Relaxed crystal structures

PbCd2F6 (P-31m), relaxed in r2SCAN+rVV10:
{"group": "P-31m", "cell": {"a": 5.896, "c": 4.907}, "sites": [["Pb", "1a", 0, 0, 0], ["Cd", "2d", "1/3", "2/3", 0.5], ["F", "6k", 0.3499, 0, 0.269]]}

Li2GeF6 (P-31m), relaxed in r2SCAN+rVV10:
{"group": "P-31m", "cell": {"a": 4.764, "c": 4.33}, "sites": [["Ge", "1a", 0, 0, 0], ["Li", "2d", "1/3", "2/3", 0.5], ["F", "6k", 0.3099, 0, 0.2402]]}

Na2PbF6 (P-31m), relaxed in r2SCAN+rVV10:
{"group": "P-31m", "cell": {"a": 5.486, "c": 4.812}, "sites": [["Pb", "1a", 0, 0, 0], ["Na", "2d", "1/3", "2/3", 0.5], ["F", "6k", 0.311, 0, 0.2458]]}

Li2PbF6 (P-31m), relaxed in r2SCAN+rVV10:
{"group": "P-31m", "cell": {"a": 5.406, "c": 4.382}, "sites": [["Pb", "1a", 0, 0, 0], ["Li", "2c", "1/3", "2/3", 0], ["F", "6k", 0.337, 0, 0.2281]]}

Na2PbF6 (R-3), relaxed in r2SCAN+rVV10:
{"group": "R-3", "cell": {"a": 5.955, "c": 12.679}, "sites": [["Pb", "3a", 0, 0, 0], ["Na", "6c", 0, 0, 0.3334], ["F", "18f", 0.3033, -0.0031, 0.0805]]}

Na2PbF6 (P-31m), relaxed in r2SCAN+rVV10:
{"group": "P-31m", "cell": {"a": 5.946, "c": 4.369}, "sites": [["Pb", "1a", 0, 0, 0], ["Na", "2c", "1/3", "2/3", 0], ["F", "6k", 0.3051, 0, 0.2341]]}

Na2PbF6 (Immm), relaxed in r2SCAN+rVV10:
{"group": "Immm", "cell": {"a": 3.864, "b": 5.368, "c": 10.952}, "sites": [["Na", "4i", 0, 0, 0.3315], ["Pb", "2a", 0, 0, 0], ["F", "4h", 0, 0.2741, 0.5], ["F", "8l", 0, 0.2404, 0.1521]]}
